Relaxed structures from a DFT study of a free-standing (111) film of 5 cation layers cut from monoclinic (P21/c) HfO2; with 4 HF taken up on each face per 49 Å² cell

They can include metastable forms, forms that only their symmetry keeps from distorting, and reference structures, such as a clean host or a free molecule. Many lattices were held, and may come from another functional. Learned potentials proposed many of the starting structures, and made any amorphous part.

A film (8 F, 8 H, 20 Hf and 40 O atoms), relaxed in r2SCAN+rVV10:
76
Lattice="7.2621 0 0 -3.1046 6.6914 0 0 0 29.3" pbc="T T F"
F 5.107 0.921 6.991
F 1.432 2.017 7.093
H 0.067 2.694 7.13
H 5.761 3.162 7.055
H 1.69 5.337 7.103
F 4.047 4.471 7.348
H -1.798 5.7 7.269
O -0.638 3.322 7.467
O -1.079 6.03 7.833
O 1.636 5.258 8.065
F -0.2 0.715 8.514
O 3.573 2.069 8.735
Hf 5.035 0.616 8.928
Hf 1.787 1.133 8.868
Hf 3.249 4.084 9.133
Hf -0.191 4.594 9.166
O 1.285 3.159 9.563
O 5.196 4.263 9.754
O 0.15 6.523 9.916
O 2.844 5.807 10.22
O 5.645 1.672 10.585
O 1.148 0.915 10.899
O 3.297 3.254 11.168
O -0.103 4.353 11.333
Hf 5.254 3.36 11.691
Hf 1.398 2.888 11.779
Hf 6.505 0.196 11.864
Hf -0.465 6.428 12.007
O -2.364 5.451 12.351
O 1.497 6.601 12.544
O -0.464 2.168 12.763
O 2.321 1.456 13.063
O 1.856 3.955 13.461
O 4.659 3.214 13.723
O -0.396 5.546 13.933
O 3.466 6.63 14.113
Hf 1.569 5.689 14.501
Hf -2.305 5.18 14.565
Hf 2.813 2.519 14.735
Hf 6.202 2.01 14.799
O 4.304 1.069 15.187
O 0.904 2.154 15.367
O 3.111 4.486 15.577
O -1.348 3.745 15.839
O -1.812 6.244 16.238
O 0.972 5.531 16.537
O 6.274 1.098 16.756
O 2.873 2.249 16.949
Hf 0.973 1.272 17.293
Hf 4.37 0.812 17.436
Hf -0.889 4.811 17.521
Hf 2.517 4.339 17.609
O 0.611 3.346 17.967
O 4.473 4.446 18.132
O 2.464 0.093 18.401
O 2.125 6.027 18.716
O 4.926 1.892 19.08
O 0.358 1.176 19.384
O 2.574 3.436 19.546
O -0.776 4.541 19.738
Hf 0.699 3.105 20.134
Hf 4.522 3.616 20.168
Hf 5.84 0.392 20.372
Hf -1.279 6.567 20.432
O 4.197 5.63 20.565
F 3.812 0.293 20.787
O -1.128 2.441 21.235
O 1.588 1.669 21.467
O 1.146 4.378 21.832
H 2.307 1.999 22.031
F 3.723 3.229 21.953
H 6.081 2.363 22.197
H 2.008 4.538 22.246
H 0.44 5.006 22.17
F -0.924 5.682 22.207
F 5.767 0.087 22.309

A film (8 F, 8 H, 20 Hf and 40 O atoms), relaxed in r2SCAN+rVV10:
76
Lattice="7.2621 0 0 -3.1046 6.6914 0 0 0 29.9" pbc="T T F"
H 2.244 2.455 7.019
O 1.496 2.026 7.449
H 0.693 2.606 7.422
F 5.015 0.813 7.509
H 1.668 5.429 7.699
F 3.924 4.542 7.895
H -1.867 5.692 7.852
F -0.503 3.493 8.046
O -1.171 6.065 8.422
O 1.6 5.291 8.654
F -0.222 0.97 9.018
O 3.535 2.081 9.252
Hf 5.027 0.648 9.461
Hf 1.775 1.135 9.49
Hf 3.233 4.112 9.704
Hf -0.221 4.584 9.678
O 1.292 3.169 10.129
O 5.175 4.252 10.313
O 0.132 6.547 10.478
O 2.898 5.877 10.729
O 5.595 1.683 11.166
O 1.129 0.927 11.468
O 3.275 3.295 11.741
O -0.12 4.354 11.893
Hf 1.383 2.905 12.349
Hf 5.241 3.374 12.253
Hf 6.485 0.215 12.432
Hf -0.475 6.423 12.568
O -2.379 5.467 12.918
O 1.491 6.567 13.098
O -0.475 2.17 13.331
O 2.326 1.462 13.615
O 1.832 3.951 14.04
O 4.648 3.221 14.29
O -0.409 5.556 14.502
O 3.449 6.634 14.686
Hf -2.317 5.185 15.131
Hf 1.557 5.689 15.073
Hf 2.802 2.518 15.301
Hf 6.19 2.014 15.368
O 4.294 1.07 15.751
O 0.895 2.143 15.932
O 3.099 4.484 16.146
O -1.352 3.75 16.403
O -1.831 6.24 16.812
O 0.961 5.532 17.107
O 6.259 1.11 17.329
O 2.861 2.245 17.518
Hf 0.962 1.27 17.863
Hf 4.359 0.81 18.007
Hf -0.901 4.809 18.091
Hf 2.506 4.336 18.179
O 0.602 3.345 18.537
O 4.464 4.433 18.701
O 2.453 0.089 18.972
O 2.121 6.026 19.281
O 4.905 1.884 19.66
O 0.345 1.174 19.955
O 2.561 3.44 20.121
O -0.788 4.534 20.309
Hf 0.689 3.101 20.707
Hf 4.511 3.611 20.741
Hf 5.828 0.387 20.945
Hf -1.292 6.561 21.002
O 4.185 5.626 21.132
F 3.803 0.263 21.359
O 6.125 2.433 21.809
O 1.584 1.663 22.035
O 1.121 4.36 22.421
F 3.716 3.22 22.526
H 2.301 1.996 22.6
H 0.413 4.992 22.746
H 6.072 2.359 22.771
H 1.984 4.544 22.824
F -0.948 5.672 22.777
F 5.754 0.074 22.881

A film (8 F, 8 H, 20 Hf and 40 O atoms), relaxed in r2SCAN+rVV10:
76
Lattice="7.2621 0 0 -3.1046 6.6914 0 0 0 30.4" pbc="T T F"
H 2.254 2.458 7.003
O 1.505 2.028 7.431
H 0.703 2.609 7.405
F 5.023 0.816 7.49
H 1.676 5.43 7.681
H -1.858 5.694 7.835
F 3.932 4.544 7.878
F -0.492 3.498 8.026
O -1.164 6.068 8.406
O 1.609 5.295 8.636
F -0.215 0.98 9
O 3.543 2.084 9.234
Hf 5.036 0.651 9.442
Hf 1.783 1.138 9.473
Hf 3.242 4.115 9.687
Hf -0.212 4.587 9.661
O 1.3 3.172 10.112
O 5.185 4.253 10.295
O 0.141 6.55 10.46
O 2.909 5.882 10.708
O 5.601 1.685 11.149
O 1.137 0.93 11.45
O 3.283 3.301 11.724
O -0.111 4.356 11.876
Hf 5.25 3.377 12.236
Hf 1.392 2.908 12.331
Hf 6.494 0.218 12.413
Hf -0.466 6.425 12.551
O -2.371 5.472 12.901
O 1.501 6.565 13.079
O -0.467 2.172 13.312
O 2.337 1.466 13.596
O 1.839 3.951 14.023
O 4.658 3.225 14.273
O -0.402 5.564 14.487
O 3.457 6.638 14.672
Hf -2.309 5.191 15.117
Hf 1.566 5.69 15.054
Hf 6.198 2.019 15.348
Hf 2.812 2.518 15.285
O 4.308 1.071 15.73
O 0.904 2.145 15.915
O 3.107 4.484 16.129
O -1.337 3.757 16.379
O -1.834 6.243 16.806
O 0.969 5.537 17.09
O 6.264 1.143 17.323
O 2.873 2.237 17.501
Hf 0.969 1.283 17.851
Hf 4.375 0.799 17.989
Hf -0.889 4.801 18.071
Hf 2.515 4.331 18.166
O 0.614 3.352 18.526
O 4.482 4.408 18.678
O 2.47 0.088 18.952
O 2.163 6.023 19.253
O 4.856 1.827 19.693
O 0.361 1.159 19.942
O 2.58 3.455 20.106
O -0.797 4.537 20.29
Hf 0.715 3.121 20.741
Hf 4.523 3.593 20.715
Hf -1.28 6.571 20.93
Hf 5.834 0.366 20.96
O 4.222 5.625 21.167
F 3.822 0.039 21.403
O -1.106 2.414 21.765
O 1.667 1.641 21.996
F 0.994 4.21 22.376
F 3.832 3.167 22.524
H 2.361 2.014 22.567
H 6.089 2.279 22.72
F 5.848 0.201 22.912
H -0.201 5.099 22.997
O -1.003 5.68 22.971
H -1.753 5.249 23.397
